Relaxed crystal structures

AgCu3V4O12 (Im-3), relaxed in PBE:
{"group": "Im-3", "cell": {"a": 7.31}, "sites": [["Ag", "2a", 0, 0, 0], ["Cu", "6b", 0, 0.5, 0.5], ["V", "8c", 0.25, 0.25, 0.25], ["O", "24g", 0, 0.188, 0.3048]]}

VO2 (Fd-3m), relaxed in PBE:
{"group": "Fd-3m", "origin": 2, "cell": {"a": 8.194}, "sites": [["V", "8a", 0.125, 0.125, 0.125], ["O", "16c", 0, 0, 0]]}

V2O3 (I41/amd), relaxed in PBE:
{"group": "I4_1/amd", "origin": 2, "cell": {"a": 6.14, "c": 21.492}, "sites": [["V", "8e", 0, 0.25, 0.9581], ["O", "8c", 0, 0, 0], ["O", "4a", 0, 0.75, 0.125]]}

V2O3 (Cmc21), relaxed in PBE:
{"group": "Cmc2_1", "cell": {"a": 10.321, "b": 5.961, "c": 5.283}, "sites": [["V", "8b", 0.1701, 0.164, 0.2815], ["O", "8b", 0.2247, 0.1128, 0.626], ["O", "4a", 0, 0.2214, 0.2524]]}

V4O7 (R3m), relaxed in PBE:
{"group": "R3m", "cell": {"a": 8.234, "c": 7.073}, "sites": [["V", "9b", 0.1232, 0.8768, 0.403], ["V", "3a", 0, 0, -0.0112], ["O", "9b", 0.8745, 0.1255, 0.5074], ["O", "9b", 0.8861, 0.1139, 0.9135], ["O", "3a", 0, 0, 0.2462]]}

VO2 (C2/m), relaxed in PBE:
{"group": "C2/m", "cell": {"a": 10.562, "b": 5.978, "c": 6.758, "beta": 105.28}, "sites": [["V", "4i", 0.1127, 0, 0.1935], ["V", "4i", 0.2037, 0, 0.7389], ["O", "4i", 0.0702, 0, 0.8641], ["O", "4i", 0.1398, 0, 0.4815], ["O", "8j", 0.1997, 0.2623, 0.193]]}

CuV2O4 (Fd-3m), relaxed in PBE:
{"group": "Fd-3m", "origin": 2, "cell": {"a": 8.369}, "sites": [["Cu", "8a", 0.125, 0.125, 0.125], ["V", "16d", 0.5, 0.5, 0.5], ["O", "32e", 0.2623, 0.2623, 0.2623]]}

V4O7 (I-4), relaxed in PBE:
{"group": "I-4", "cell": {"a": 5.613, "c": 9.565}, "sites": [["V", "8g", 0.2482, 0.0783, 0.1455], ["O", "2a", 0, 0, 0], ["O", "4f", 0, 0.5, 0.9634], ["O", "8g", 0.324, 0.3323, 0.2476]]}

V3O5 (Cmcm), relaxed in PBE:
{"group": "Cmcm", "cell": {"a": 3.74, "b": 9.655, "c": 9.907}, "sites": [["V", "4c", 0, 0.1896, 0.25], ["V", "8f", 0, 0.1355, 0.5621], ["O", "4c", 0, 0.7639, 0.25], ["O", "8f", 0, 0.0483, 0.1189], ["O", "8f", 0, 0.3125, 0.0692]]}

AgV3O7 (C2), relaxed in PBE:
{"group": "C2", "cell": {"a": 7.284, "b": 8.263, "c": 4.875, "beta": 103.96}, "sites": [["V", "2a", 0, 0.337, 0], ["Ag", "2a", 0, 0.7396, 0], ["V", "4c", 0.2059, -0.0093, 0.4116], ["O", "2b", 0, 0.9036, 0.5], ["O", "4c", 0.3749, 0.0114, 0.7231], ["O", "4c", 0.1391, 0.1719, 0.249], ["O", "4c", 0.2921, 0.8651, 0.1844]]}

CuV3O7 (C2), relaxed in PBE:
{"group": "C2", "cell": {"a": 6.939, "b": 8.068, "c": 4.949, "beta": 106.26}, "sites": [["V", "2a", 0, 0.337, 0], ["Cu", "2a", 0, 0.7182, 0], ["V", "4c", 0.2087, 0.9841, 0.4057], ["O", "2b", 0, 0.8972, 0.5], ["O", "4c", 0.3954, 0.0181, 0.7215], ["O", "4c", 0.1335, 0.1723, 0.2591], ["O", "4c", 0.2595, 0.8533, 0.1486]]}

Ag3V3O8 (P-3), relaxed in PBE:
{"group": "P-3", "cell": {"a": 5.272, "c": 8.009}, "sites": [["V", "1a", 0, 0, 0], ["V", "2d", "2/3", "1/3", 0.2147], ["O", "2d", "2/3", "1/3", 0.4261], ["O", "6g", 0.325, 0.0592, 0.1436], ["Ag", "1b", 0, 0, 0.5], ["Ag", "2d", "2/3", "1/3", 0.7032]]}
